Relaxed crystal structures

HfCr2B2 (I4/mmm), relaxed in r2SCAN:
{"group": "I4/mmm", "cell": {"a": 3.337, "c": 9.569}, "sites": [["Hf", "2a", 0, 0, 0], ["Cr", "4d", 0, 0.5, 0.25], ["B", "4e", 0, 0, 0.4058]]}

MgCr2B2 (I4/mmm), relaxed in r2SCAN:
{"group": "I4/mmm", "cell": {"a": 3.497, "c": 9.204}, "sites": [["Mg", "2a", 0, 0, 0], ["Cr", "4d", 0, 0.5, 0.25], ["B", "4e", 0, 0, 0.4094]]}

HfV2B2 (I4/mmm), relaxed in r2SCAN:
{"group": "I4/mmm", "cell": {"a": 3.392, "c": 9.916}, "sites": [["Hf", "2a", 0, 0, 0], ["V", "4d", 0, 0.5, 0.25], ["B", "4e", 0, 0, 0.4115]]}

MgCr2B2 (I4/mmm), no spin, relaxed in r2SCAN:
{"group": "I4/mmm", "cell": {"a": 3.317, "c": 9.385}, "sites": [["Mg", "2a", 0, 0, 0], ["Cr", "4d", 0, 0.5, 0.25], ["B", "4e", 0, 0, 0.4088]]}

Cr5GeB2 (I4/mcm), relaxed in r2SCAN:
{"group": "I4/mcm", "cell": {"a": 5.741, "c": 10.626}, "sites": [["Cr", "4c", 0, 0, 0], ["Cr", "16l", 0.1686, 0.6686, 0.1324], ["Ge", "4a", 0, 0, 0.25], ["B", "8h", 0.3821, 0.8821, 0]]}

Cr5GeB2 (I4/mcm), relaxed in PBEsol:
{"group": "I4/mcm", "cell": {"a": 5.579, "c": 10.404}, "sites": [["Cr", "4c", 0, 0, 0], ["Cr", "16l", 0.1635, 0.6635, 0.1343], ["Ge", "4a", 0, 0, 0.25], ["B", "8h", 0.3781, 0.8781, 0]]}

Cr5B2P (I4/mcm), relaxed in PBEsol:
{"group": "I4/mcm", "cell": {"a": 5.493, "c": 10.184}, "sites": [["Cr", "4c", 0, 0, 0], ["Cr", "16l", 0.1685, 0.6685, 0.1391], ["B", "8h", 0.381, 0.881, 0], ["P", "4a", 0, 0, 0.25]]}
